Relaxed structures from a DFT study of a Si dangling bond (backed by three N) near the interface of Si3N4 on the polar faces of GaN

They can include metastable forms and reference structures, such as a clean host or a free molecule. Learned potentials proposed many of the starting structures, and made any amorphous part.

A reaction's end (Ga75H22N146OSi50, net moment 1 μB), relaxed in r2SCAN:
294
Lattice="11.4786 0 0 -0.4415 11.4701 0 -0.2932 -0.2245 23.9293" pbc="T T T"
H 7.277 10.295 0.017
N 10.17 1.234 0.429
N 0.053 6.641 0.534
N 9.195 4.412 0.675
N 1.695 0.44 0.819
N 6.996 1.971 0.781
N 3.84 2.73 0.84
N 0.774 3.575 0.835
N 6.15 4.971 0.785
N 2.176 8.867 0.829
N 10.55 9.642 0.779
N 4.306 11.107 0.789
N 3.073 5.785 0.852
N 8.316 7.36 0.931
N 5.27 8.089 0.918
N 7.429 10.404 1.007
Ga 8.742 2.502 1.259
Ga 9.246 10.977 1.327
Ga 0.41 1.683 1.361
Ga 5.697 3.165 1.433
Ga 10.96 4.882 1.426
Ga 4.761 6.268 1.435
Ga 1.8 7.037 1.373
Ga 10.149 7.847 1.352
Ga 0.849 10.194 1.391
Ga 6.552 0.282 1.459
Ga 3.366 0.919 1.47
Ga 2.59 4.104 1.479
Ga 7.866 5.567 1.479
Ga 3.922 9.345 1.499
Ga 7.008 8.616 1.572
N 0.363 1.746 3.332
N 8.8 2.511 3.268
N 10.975 4.837 3.341
N 10.115 7.853 3.309
N 9.228 10.944 3.298
N 6.542 0.202 3.402
N 3.478 0.957 3.408
N 5.66 3.261 3.379
N 2.577 4.011 3.413
N 7.884 5.554 3.39
N 4.822 6.318 3.395
N 1.703 7.096 3.351
N 3.917 9.373 3.412
N 0.823 10.132 3.359
N 7.011 8.618 3.47
Ga 1.686 0.456 3.999
Ga 10.098 1.244 3.994
Ga 7.022 2 3.976
Ga 3.905 2.741 4.04
Ga 0.808 3.514 4.005
Ga 9.22 4.27 3.992
Ga 6.112 5.033 4.032
Ga 3.03 5.814 3.998
Ga -0.044 6.608 4.019
Ga 8.363 7.342 4.026
Ga 2.128 8.869 4.026
Ga 10.539 9.652 3.981
Ga 7.467 10.433 4.016
Ga 5.236 8.089 4.063
Ga 4.351 11.164 4.061
N 7.014 1.991 5.94
N 9.222 4.278 5.941
N 10.537 9.652 5.939
N 1.694 0.463 5.966
N 10.1 1.229 5.957
N 3.908 2.748 5.986
N 0.815 3.514 5.958
N 6.121 5.037 5.97
N 3.027 5.81 5.957
N -0.059 6.587 5.964
N 8.35 7.348 5.963
N 5.232 8.101 5.995
N 2.136 8.881 5.972
N 7.461 10.419 5.964
N 4.349 11.166 6.002
Ga 6.566 0.212 6.605
Ga 3.451 0.97 6.627
Ga 0.384 1.736 6.629
Ga 8.771 2.496 6.592
Ga 5.68 3.248 6.599
Ga 2.58 4.028 6.607
Ga 10.986 4.794 6.595
Ga 7.893 5.557 6.569
Ga 4.79 6.306 6.604
Ga 1.716 7.092 6.597
Ga 10.11 7.882 6.604
Ga 7.011 8.629 6.58
Ga 3.899 9.376 6.614
Ga 0.815 10.157 6.626
Ga 9.224 10.917 6.612
N 8.763 2.5 8.546
N 10.996 4.796 8.55
N 7.885 5.57 8.507
N 1.719 7.095 8.54
N 7.001 8.63 8.524
N 6.552 0.197 8.567
N 3.45 0.972 8.585
N 0.393 1.732 8.605
N 5.672 3.241 8.551
N 2.58 4.023 8.566
N 4.791 6.295 8.551
N 10.113 7.909 8.555
N 3.895 9.362 8.556
N 0.823 10.158 8.601
N 9.22 10.914 8.574
Ga 9.209 4.304 9.131
Ga -0.052 6.606 9.14
Ga 8.34 7.359 9.122
Ga 5.239 8.089 9.138
Ga 10.091 1.231 9.199
Ga 6.999 1.981 9.192
Ga 3.903 2.756 9.214
Ga 0.833 3.518 9.243
Ga 6.134 5.024 9.153
Ga 3.015 5.806 9.195
Ga 2.136 8.865 9.224
Ga 7.451 10.4 9.185
Ga 4.324 11.146 9.173
Ga 1.711 0.451 9.289
Ga 10.551 9.684 9.283
N 8.348 7.38 11.041
N 10.068 1.244 11.144
N 9.198 4.341 11.059
N 6.145 4.992 11.104
N 3.003 5.805 11.143
N -0.06 6.638 11.064
N 5.249 8.053 11.078
N 4.281 11.098 11.117
N 6.997 1.957 11.165
N 3.904 2.762 11.179
N 0.825 3.529 11.245
N 2.147 8.836 11.186
N 7.439 10.393 11.156
N 1.732 0.44 11.296
N 10.562 9.747 11.323
Ga 10.959 4.871 11.65
Ga 6.488 0.147 11.711
Ga 8.776 2.564 11.7
Ga 7.872 5.626 11.71
Ga 4.797 6.255 11.686
Ga 10.093 7.905 11.729
Ga 7.002 8.591 11.701
Ga 3.933 9.284 11.744
Ga 3.512 0.974 11.838
Ga 5.682 3.228 11.77
Ga 1.675 7.054 11.812
Ga 0.35 1.718 11.86
Ga 2.598 4.055 11.906
Ga 9.134 10.998 11.864
Ga 0.93 10.109 12.009
H 0.194 1.527 13.399
N 6.089 -0.072 13.537
H 3.953 1.185 13.495
N 8.938 2.947 13.558
N 10.785 5.201 13.59
N 8.072 5.774 13.634
N 4.995 6.1 13.585
N 9.99 7.822 13.633
N 6.977 8.278 13.596
N 1.395 7.129 13.742
N 4.053 8.673 13.744
N 5.578 3.146 13.841
N 2.944 4.249 13.784
N 9.003 -0.005 13.951
H -0.021 4.536 14
N 1.575 9.822 13.969
H 6.545 3.374 14.091
Si 9.14 4.569 14.078
Si 8.394 7.413 14.141
H 4.266 9.615 14.111
Si 5.486 7.601 14.176
Si 4.555 4.633 14.316
Si -0.227 6.836 14.259
H 0.412 2.639 14.433
Si 5.493 1.283 14.492
Si 2.379 8.338 14.47
H 9.303 10.964 14.486
Si 6.936 11.17 14.62
Si 8.792 1.707 14.712
N 0.532 3.371 15.141
Si 2.158 3.874 15.237
N 7.196 1.364 15.251
Si 0.889 10.594 15.257
N 1.502 0.801 15.523
N 9.189 4.325 15.749
N 10.663 10.629 15.68
N 3.357 2.719 15.847
N 4.62 0.416 15.912
N 10.06 1.824 15.924
N 5.682 7.628 15.895
N 8.459 7.847 15.859
N 6.577 10.157 15.934
N 4.704 4.819 16.048
N -0.4 6.783 16.015
Si 10.596 3.446 16.161
N 2.797 8.043 16.165
Si -0.132 0.793 16.279
Si 3.004 1.16 16.292
H 9.042 5.12 16.355
N 1.929 5.236 16.357
Si 7.022 8.567 16.421
Si 4.539 3.338 16.95
Si 9.795 7.575 16.895
Si 4.364 7.913 16.881
N 1.287 10.029 16.909
Si 5.247 10.84 16.9
H 6.4 2.04 16.966
Si 3.43 5.382 17.122
Si 0.49 5.739 17.136
Si -0.368 10.187 17.297
N 11.065 4.199 17.6
Si 2.505 9.15 17.598
N 4.255 9.546 17.566
N 5.723 2.369 17.669
N 2.596 1.362 17.945
H 6.786 6.054 17.892
N 10.293 8.907 17.939
N -0.167 0.297 18.008
N 4.049 6.66 18.049
N 9.381 6.436 18.101
N 6.861 0.098 18.158
N 3.503 4.019 18.177
N 7.052 8.73 18.156
H 2.025 0.637 18.354
H 8.809 2.118 18.514
N 0.608 6.733 18.575
Si 7.927 5.971 18.819
Si 2.648 2.761 18.926
Si 7.36 10.334 18.865
Si 10.073 3.867 19.042
Si 5.977 1.314 19.077
N 9.63 2.187 19.113
N 8.359 4.401 19.322
N 2.117 8.825 19.329
Si 10.349 0.671 19.424
Si 10.573 6.503 19.366
N 8.951 10.643 19.517
Si 10.119 9.286 19.64
Si 4.24 6.049 19.691
Si 6.481 8.081 19.691
N 4.964 0.08 19.891
N 1.24 3.016 19.925
Si 1.625 7.237 19.928
N 5.462 4.813 20.101
N 10.912 4.969 20.07
N 3.731 2.387 20.178
N 2.547 5.784 20.232
N 7.502 6.859 20.294
N 4.871 7.658 20.252
N 9.92 7.765 20.317
N 6.556 9.724 20.306
N 6.409 2.419 20.355
Si 7.149 3.963 20.423
N 2.137 0.324 20.497
Si 1.735 10.068 20.544
Si 1.098 4.63 20.604
N -0.011 9.888 20.579
Si 3.739 0.815 20.792
Si 4.922 3.336 20.777
Si 4.838 10.098 20.799
Si 1.114 1.606 21.039
N 10.985 0.926 21.122
H -0.369 10.698 21.103
H 4.978 7.576 21.269
N 0.741 7.357 21.544
Si 8.737 7.39 21.485
H 0.212 8.228 21.5
N 3.221 9.941 21.608
H 6.289 6.381 21.757
Si 7.294 10.138 21.906
N 8.379 0.314 22.118
N 7.405 4.221 22.155
N 0.777 4.831 22.311
N 8.221 8.787 22.277
N 4.573 3.648 22.43
N 9.559 6.036 22.362
N 5.571 10.306 22.391
H 7.583 0.84 22.5
N 4.068 0.976 22.464
Si 9.827 1.262 22.51
N 1.684 2.319 22.514
N 10.15 3.036 22.509
O 5.755 6.264 22.566
Si -0.14 6.245 22.658
Si 8.999 4.386 22.835
Si 0.393 3.358 23.049
Si 5.868 4.668 22.991
Si 4.065 10.893 22.995
Si 3.43 2.442 23.055
H 1.933 8.632 23.737
H 10.198 9.413 23.687
H 7.941 7.245 23.85
H 5.034 7.842 23.829

A reaction's end (Ga75H22N146OSi50, net moment 1 μB), relaxed in HSE06:
294
Lattice="11.4786 0 0 -0.4415 11.4701 0 -0.2932 -0.2245 23.9293" pbc="T T T"
H 5.35 8.056 0.01
H 7.246 10.265 0.016
N 10.16 1.228 0.435
N 0.033 6.627 0.543
N 9.182 4.406 0.682
N 6.992 1.955 0.818
N 3.834 2.7 0.841
N 0.761 3.563 0.834
N 6.126 4.983 0.77
N 10.536 9.63 0.799
N 4.305 11.077 0.772
N 1.685 0.426 0.864
N 3.055 5.769 0.901
N 2.158 8.855 0.855
N 8.322 7.346 0.98
N 5.234 8.085 1.028
N 7.416 10.381 1.004
Ga 8.736 2.497 1.249
Ga 9.226 10.965 1.318
Ga 6.532 0.256 1.447
Ga 0.402 1.677 1.359
Ga 5.689 3.168 1.406
Ga 10.95 4.871 1.416
Ga 1.783 7.024 1.38
Ga 10.147 7.836 1.378
Ga 0.835 10.18 1.405
Ga 3.377 0.891 1.46
Ga 2.582 4.075 1.473
Ga 7.838 5.546 1.476
Ga 4.749 6.254 1.453
Ga 3.9 9.344 1.53
Ga 6.994 8.6 1.601
N 0.352 1.738 3.338
N 8.797 2.501 3.27
N 10.966 4.829 3.339
N 10.111 7.843 3.334
N 9.216 10.934 3.3
N 6.533 0.186 3.403
N 3.475 0.941 3.41
N 5.652 3.253 3.372
N 2.566 3.992 3.416
N 7.873 5.54 3.397
N 4.811 6.301 3.423
N 1.69 7.086 3.367
N 3.899 9.368 3.447
N 0.81 10.12 3.377
N 7.01 8.608 3.5
Ga 1.681 0.449 3.989
Ga 10.09 1.233 3.993
Ga 7.011 1.989 3.954
Ga 3.9 2.728 4.032
Ga 0.799 3.504 4.001
Ga 9.211 4.261 3.988
Ga 6.101 5.017 4.036
Ga 3.019 5.797 3.994
Ga -0.051 6.594 4.029
Ga 8.355 7.324 4.034
Ga 2.115 8.858 4.04
Ga 10.527 9.646 3.988
Ga 7.456 10.425 4.021
Ga 5.225 8.077 4.069
Ga 4.344 11.156 4.071
N 7.007 1.982 5.931
N 9.216 4.269 5.939
N 10.525 9.644 5.946
N 1.686 0.454 5.964
N 10.092 1.219 5.958
N 3.901 2.738 5.983
N 0.807 3.506 5.957
N 6.116 5.024 5.976
N 3.018 5.799 5.959
N -0.067 6.576 5.973
N 8.344 7.337 5.974
N 5.225 8.091 6.005
N 2.125 8.87 5.986
N 7.454 10.412 5.971
N 4.343 11.158 6.012
Ga 6.56 0.207 6.605
Ga 3.444 0.962 6.626
Ga 0.378 1.727 6.624
Ga 8.762 2.487 6.586
Ga 5.673 3.236 6.596
Ga 2.575 4.017 6.603
Ga 10.979 4.782 6.596
Ga 7.885 5.545 6.571
Ga 4.782 6.293 6.603
Ga 1.71 7.08 6.602
Ga 10.103 7.873 6.609
Ga 7.003 8.62 6.582
Ga 3.893 9.367 6.618
Ga 0.806 10.149 6.626
Ga 9.215 10.909 6.617
N 8.758 2.493 8.54
N 5.667 3.231 8.547
N 10.992 4.786 8.548
N 7.881 5.56 8.508
N 1.716 7.084 8.542
N 6.997 8.624 8.526
N 6.548 0.192 8.567
N 3.445 0.963 8.581
N 0.388 1.725 8.598
N 2.577 4.014 8.561
N 4.788 6.284 8.551
N 10.11 7.901 8.558
N 3.892 9.353 8.557
N 0.815 10.146 8.597
N 9.214 10.906 8.577
Ga 9.205 4.296 9.13
Ga -0.054 6.597 9.141
Ga 8.334 7.35 9.123
Ga 5.234 8.078 9.141
Ga 10.086 1.226 9.195
Ga 6.994 1.976 9.189
Ga 3.897 2.746 9.216
Ga 0.833 3.51 9.241
Ga 6.128 5.013 9.157
Ga 3.013 5.796 9.199
Ga 2.133 8.856 9.222
Ga 7.443 10.394 9.19
Ga 4.319 11.138 9.177
Ga 1.706 0.44 9.283
Ga 10.546 9.677 9.286
N 8.345 7.373 11.038
N 10.064 1.241 11.135
N 9.2 4.337 11.054
N 6.143 4.98 11.108
N 3.006 5.8 11.144
N -0.059 6.631 11.06
N 5.247 8.043 11.078
N 4.28 11.088 11.114
N 6.995 1.96 11.157
N 3.897 2.754 11.171
N 0.829 3.526 11.236
N 2.146 8.83 11.179
N 7.43 10.392 11.161
N 1.718 0.425 11.264
N 10.554 9.74 11.319
Ga 6.477 0.155 11.712
Ga 8.775 2.562 11.697
Ga 10.962 4.864 11.651
Ga 7.873 5.618 11.713
Ga 4.799 6.246 11.701
Ga 10.092 7.893 11.729
Ga 6.999 8.583 11.702
Ga 3.931 9.277 11.744
Ga 0.353 1.71 11.846
Ga 5.667 3.214 11.771
Ga 1.676 7.049 11.813
Ga 3.492 0.96 11.859
Ga 2.606 4.05 11.917
Ga 9.129 10.999 11.861
Ga 0.929 10.102 12.004
H 3.757 1.117 13.445
H 0.209 1.518 13.389
N 6.106 0.011 13.545
N 8.949 2.949 13.548
N 10.8 5.194 13.585
N 8.087 5.767 13.629
N 5.017 6.089 13.596
N 9.996 7.81 13.625
N 6.984 8.269 13.592
N 1.4 7.128 13.736
N 4.058 8.67 13.738
N 2.949 4.273 13.793
N 9.026 0 13.935
N 5.576 3.127 13.868
H -0.013 4.531 14.006
N 1.569 9.811 13.954
H 6.545 3.38 14.088
Si 9.159 4.569 14.075
Si 8.402 7.407 14.142
H 4.267 9.603 14.121
Si 5.495 7.597 14.185
Si -0.218 6.831 14.258
Si 4.552 4.639 14.351
H 0.454 2.652 14.457
Si 2.383 8.334 14.474
H 9.322 10.974 14.484
Si 5.603 1.336 14.575
Si 6.96 11.186 14.613
Si 8.841 1.717 14.71
N 0.558 3.393 15.153
Si 0.903 10.596 15.247
N 7.26 1.377 15.278
Si 2.178 3.907 15.263
N 1.528 0.803 15.499
N 9.211 4.323 15.742
N 10.68 10.648 15.669
N 3.37 2.741 15.841
N 8.471 7.852 15.847
N 4.659 0.465 15.897
N 10.106 1.835 15.904
N 5.695 7.644 15.896
N 6.587 10.176 15.912
N -0.387 6.783 16.006
N 4.702 4.832 16.08
Si 10.619 3.457 16.168
N 2.807 8.039 16.164
Si -0.091 0.805 16.271
Si 3.025 1.179 16.272
H 9.055 5.111 16.353
N 1.949 5.252 16.391
Si 7.039 8.589 16.411
Si 9.81 7.58 16.887
Si 4.38 7.927 16.889
N 1.294 10.028 16.888
Si 5.273 10.867 16.905
Si 4.534 3.343 16.973
H 6.416 2.056 17.051
Si 0.496 5.748 17.144
Si 3.443 5.393 17.19
Si -0.358 10.199 17.287
N 4.251 9.574 17.516
N 11.075 4.211 17.608
Si 2.515 9.161 17.589
N 5.69 2.36 17.704
H 6.82 6.053 17.836
N 2.584 1.36 17.914
N 10.306 8.915 17.923
N -0.139 0.314 17.994
N 9.413 6.427 18.079
N 4.065 6.695 18.088
N 7.091 8.781 18.122
N 6.84 0.129 18.156
N 3.502 4.007 18.196
H 2.037 0.621 18.326
N 0.616 6.745 18.575
H 8.738 2.149 18.688
Si 7.943 5.989 18.787
Si 7.373 10.375 18.847
Si 2.686 2.727 18.931
Si 10.069 3.891 19.045
Si 5.891 1.289 19.137
N 9.658 2.211 19.111
N 8.364 4.429 19.339
N 2.118 8.842 19.323
Si 10.372 0.688 19.41
Si 10.584 6.508 19.36
N 8.981 10.676 19.483
Si 10.12 9.302 19.621
Si 6.521 8.135 19.668
Si 4.278 6.25 19.797
N 4.978 -0.071 19.932
Si 1.612 7.263 19.93
N 1.326 3.03 19.973
N 3.852 2.271 20.081
N 10.943 4.977 20.07
N 5.429 4.896 20.181
N 7.526 6.886 20.217
N 2.571 5.857 20.262
N 9.927 7.776 20.299
N 4.921 7.905 20.256
N 6.641 9.763 20.283
N 6.413 2.473 20.354
Si 7.123 4.038 20.444
N 2.144 0.316 20.494
Si 1.137 4.656 20.613
N -0.018 9.893 20.573
Si 1.729 10.059 20.563
Si 3.777 0.722 20.79
Si 4.907 3.345 20.761
Si 4.796 9.768 20.775
Si 1.137 1.597 21.049
N 10.995 0.938 21.127
H -0.373 10.706 21.089
Si 8.725 7.385 21.44
N 0.708 7.36 21.545
H 0.164 8.22 21.493
N 3.159 9.875 21.649
H 5.616 7.273 21.906
Si 7.283 10.159 21.866
N 8.372 0.327 22.118
N 7.363 4.296 22.172
N 0.779 4.829 22.32
N 8.233 8.8 22.262
H 7.567 0.872 22.443
N 4.509 3.564 22.411
N 9.546 6.043 22.358
N 5.554 10.183 22.366
N 4.057 0.91 22.468
Si 9.818 1.275 22.498
N 1.667 2.288 22.54
N 10.129 3.042 22.522
Si -0.16 6.236 22.646
H 6.813 7.926 22.636
O 6.135 7.204 22.727
Si 8.962 4.401 22.835
Si 5.736 4.729 22.931
Si 0.382 3.352 23.043
Si 4.061 10.812 22.95
Si 3.414 2.372 23.051
H 10.181 9.386 23.71
H 1.931 8.634 23.765
H 8 7.179 23.898

A reaction's end (Ga75H22N146OSi50, net moment 1 μB), relaxed in HSE06:
294
Lattice="11.4786 0 0 -0.4415 11.4701 0 -0.2932 -0.2245 23.9293" pbc="T T T"
H 7.276 10.293 0.018
N 10.173 1.234 0.427
N 0.051 6.642 0.526
N 9.197 4.413 0.67
N 1.696 0.44 0.838
N 6.998 1.97 0.798
N 3.84 2.73 0.837
N 0.776 3.575 0.83
N 6.152 4.971 0.784
N 2.176 8.868 0.836
N 10.551 9.643 0.788
N 4.309 11.104 0.784
N 3.073 5.785 0.872
N 8.319 7.362 0.934
N 5.273 8.087 0.925
N 7.431 10.402 1.006
Ga 8.745 2.502 1.26
Ga 9.246 10.977 1.33
Ga 0.411 1.685 1.361
Ga 5.698 3.167 1.433
Ga 10.962 4.883 1.42
Ga 4.764 6.266 1.441
Ga 1.797 7.037 1.375
Ga 10.151 7.847 1.357
Ga 0.85 10.194 1.401
Ga 6.555 0.278 1.463
Ga 3.371 0.92 1.469
Ga 2.589 4.101 1.481
Ga 7.869 5.568 1.477
Ga 3.924 9.343 1.501
Ga 7.011 8.615 1.578
N 0.363 1.746 3.334
N 8.802 2.511 3.27
N 10.975 4.837 3.337
N 10.116 7.852 3.314
N 9.228 10.943 3.302
N 6.543 0.199 3.406
N 3.482 0.955 3.409
N 5.66 3.261 3.381
N 2.576 4.008 3.415
N 7.886 5.554 3.389
N 4.824 6.316 3.4
N 1.702 7.095 3.354
N 3.918 9.371 3.415
N 0.824 10.13 3.367
N 7.013 8.617 3.475
Ga 1.687 0.457 3.997
Ga 10.098 1.243 3.995
Ga 7.023 1.999 3.974
Ga 3.906 2.74 4.041
Ga 0.807 3.513 4.005
Ga 9.222 4.27 3.992
Ga 6.114 5.031 4.034
Ga 3.03 5.811 3.997
Ga -0.044 6.605 4.02
Ga 8.364 7.34 4.029
Ga 2.13 8.867 4.029
Ga 10.539 9.651 3.985
Ga 7.468 10.431 4.021
Ga 5.237 8.088 4.066
Ga 4.352 11.163 4.063
N 7.014 1.989 5.941
N 9.222 4.276 5.942
N 10.537 9.649 5.944
N 1.695 0.461 5.966
N 10.1 1.226 5.959
N 3.908 2.746 5.988
N 0.815 3.512 5.96
N 6.123 5.034 5.972
N 3.027 5.808 5.957
N -0.059 6.584 5.966
N 8.35 7.346 5.967
N 5.233 8.099 5.998
N 2.137 8.878 5.975
N 7.461 10.416 5.969
N 4.349 11.163 6.005
Ga 6.567 0.21 6.606
Ga 3.452 0.968 6.627
Ga 0.385 1.734 6.628
Ga 8.771 2.494 6.591
Ga 5.681 3.245 6.599
Ga 2.581 4.026 6.606
Ga 10.986 4.791 6.596
Ga 7.893 5.554 6.572
Ga 4.79 6.303 6.604
Ga 1.716 7.089 6.598
Ga 10.11 7.879 6.606
Ga 7.011 8.626 6.582
Ga 3.9 9.374 6.616
Ga 0.816 10.155 6.626
Ga 9.224 10.915 6.615
N 8.763 2.498 8.547
N 7.885 5.567 8.51
N 1.718 7.092 8.541
N 7.001 8.627 8.528
N 6.552 0.194 8.569
N 3.451 0.968 8.586
N 0.394 1.729 8.605
N 5.672 3.238 8.552
N 2.58 4.02 8.566
N 10.995 4.793 8.552
N 4.791 6.291 8.553
N 10.113 7.906 8.557
N 3.896 9.359 8.559
N 0.823 10.154 8.602
N 9.22 10.911 8.578
Ga 9.209 4.3 9.131
Ga -0.052 6.603 9.141
Ga 8.339 7.356 9.123
Ga 5.239 8.084 9.139
Ga 10.091 1.229 9.196
Ga 6.999 1.978 9.19
Ga 3.902 2.753 9.212
Ga 0.834 3.515 9.24
Ga 6.133 5.02 9.153
Ga 3.014 5.803 9.195
Ga 2.136 8.861 9.222
Ga 7.45 10.397 9.187
Ga 4.325 11.142 9.174
Ga 1.712 0.447 9.287
Ga 10.551 9.68 9.282
N 8.346 7.376 11.043
N 10.068 1.242 11.142
N 9.198 4.337 11.061
N 6.144 4.985 11.106
N 3.003 5.803 11.144
N -0.061 6.634 11.065
N 5.249 8.046 11.08
N 4.284 11.091 11.119
N 6.997 1.955 11.164
N 3.902 2.758 11.177
N 0.826 3.528 11.242
N 2.146 8.833 11.185
N 7.437 10.389 11.161
N 1.735 0.435 11.291
N 10.561 9.742 11.324
Ga 10.959 4.867 11.648
Ga 6.487 0.146 11.712
Ga 8.776 2.56 11.699
Ga 7.872 5.621 11.709
Ga 4.797 6.249 11.687
Ga 10.091 7.899 11.73
Ga 7.001 8.585 11.703
Ga 3.932 9.277 11.739
Ga 3.514 0.969 11.839
Ga 5.678 3.221 11.766
Ga 1.672 7.052 11.811
Ga 0.353 1.715 11.851
Ga 2.599 4.052 11.902
Ga 9.135 10.996 11.855
Ga 0.929 10.107 12.003
H 0.199 1.518 13.397
N 6.094 -0.049 13.543
H 3.924 1.17 13.484
N 8.938 2.944 13.558
N 10.787 5.196 13.59
N 8.074 5.767 13.633
N 4.999 6.086 13.587
N 9.983 7.812 13.633
N 6.973 8.267 13.599
N 1.386 7.133 13.742
N 4.05 8.663 13.742
N 2.94 4.248 13.784
N 5.571 3.13 13.852
N 9.003 0.002 13.959
H -0.025 4.531 14.004
N 1.573 9.822 13.969
H 6.537 3.367 14.097
Si 9.145 4.566 14.075
Si 8.39 7.403 14.143
H 4.267 9.6 14.111
Si 5.483 7.589 14.174
Si 4.547 4.624 14.32
Si -0.232 6.832 14.258
H 0.42 2.636 14.442
Si 5.516 1.298 14.51
Si 2.374 8.34 14.468
H 9.303 10.975 14.493
Si 6.938 11.179 14.625
Si 8.802 1.71 14.716
N 0.536 3.371 15.144
Si 2.158 3.881 15.241
N 7.205 1.368 15.264
Si 0.895 10.596 15.259
N 1.509 0.802 15.531
N 9.193 4.32 15.744
N 10.671 10.636 15.679
N 4.628 0.436 15.911
N 10.071 1.826 15.923
N 3.356 2.729 15.85
N 5.679 7.628 15.892
N 8.454 7.843 15.86
N 6.576 10.16 15.933
N 4.693 4.821 16.05
N -0.408 6.778 16.013
Si 10.599 3.449 16.159
N 2.795 8.044 16.163
Si -0.122 0.795 16.282
Si 3.01 1.17 16.296
H 9.044 5.112 16.351
N 1.92 5.237 16.361
Si 7.018 8.567 16.416
Si 9.792 7.574 16.894
Si 4.364 7.918 16.876
N 1.288 10.029 16.907
Si 5.25 10.847 16.898
H 6.393 2.042 16.966
Si 4.533 3.345 16.956
Si 3.421 5.388 17.119
Si 0.477 5.74 17.136
Si -0.367 10.189 17.295
N 11.059 4.207 17.599
Si 2.505 9.148 17.59
N 4.25 9.552 17.55
N 5.717 2.373 17.668
N 2.599 1.374 17.945
H 6.784 6.068 17.901
N 10.291 8.908 17.932
N -0.166 0.296 18.007
N 4.043 6.664 18.042
N 9.383 6.436 18.102
N 6.852 0.101 18.157
N 3.505 4.031 18.184
N 7.043 8.734 18.153
H 2.033 0.647 18.356
H 8.815 2.125 18.517
N 0.604 6.737 18.57
Si 7.93 5.978 18.824
Si 2.651 2.768 18.931
Si 7.352 10.334 18.86
Si 10.073 3.876 19.04
Si 5.971 1.325 19.075
N 9.639 2.194 19.108
N 8.36 4.407 19.323
N 2.122 8.824 19.321
Si 10.352 0.674 19.422
Si 10.575 6.509 19.367
N 8.946 10.646 19.509
Si 10.117 9.292 19.629
Si 4.239 6.04 19.679
Si 6.471 8.077 19.686
N 4.966 0.096 19.887
N 1.242 3.023 19.924
Si 1.624 7.235 19.917
N 5.463 4.81 20.104
N 10.915 4.975 20.067
N 3.729 2.39 20.184
N 2.543 5.785 20.223
N 4.87 7.638 20.237
N 6.412 2.427 20.35
N 7.502 6.863 20.293
N 9.916 7.774 20.313
N 6.548 9.723 20.302
Si 7.143 3.977 20.419
N 2.136 0.327 20.489
Si 1.741 10.07 20.527
Si 1.099 4.638 20.6
N -0.005 9.892 20.56
Si 3.736 0.815 20.794
Si 4.926 3.332 20.782
Si 4.85 10.13 20.799
Si 1.117 1.613 21.033
N 10.989 0.929 21.12
H -0.36 10.701 21.085
H 4.965 7.572 21.254
N 0.732 7.352 21.524
Si 8.733 7.393 21.479
H 0.2 8.219 21.471
N 3.235 9.959 21.59
H 6.267 6.377 21.754
Si 7.301 10.141 21.899
N 8.39 0.31 22.117
N 7.405 4.227 22.152
N 0.776 4.832 22.307
N 8.215 8.787 22.272
N 4.578 3.643 22.433
N 9.556 6.038 22.356
N 5.58 10.329 22.385
H 7.593 0.836 22.488
N 4.063 0.977 22.463
Si 9.835 1.262 22.512
N 1.685 2.323 22.509
N 10.151 3.035 22.51
Si -0.146 6.243 22.648
O 5.742 6.259 22.565
Si 9 4.388 22.833
Si 0.392 3.359 23.044
Si 5.869 4.667 22.989
Si 4.072 10.901 22.992
Si 3.428 2.445 23.052
H 1.93 8.635 23.747
H 10.201 9.413 23.699
H 5.04 7.833 23.839
H 7.949 7.252 23.854
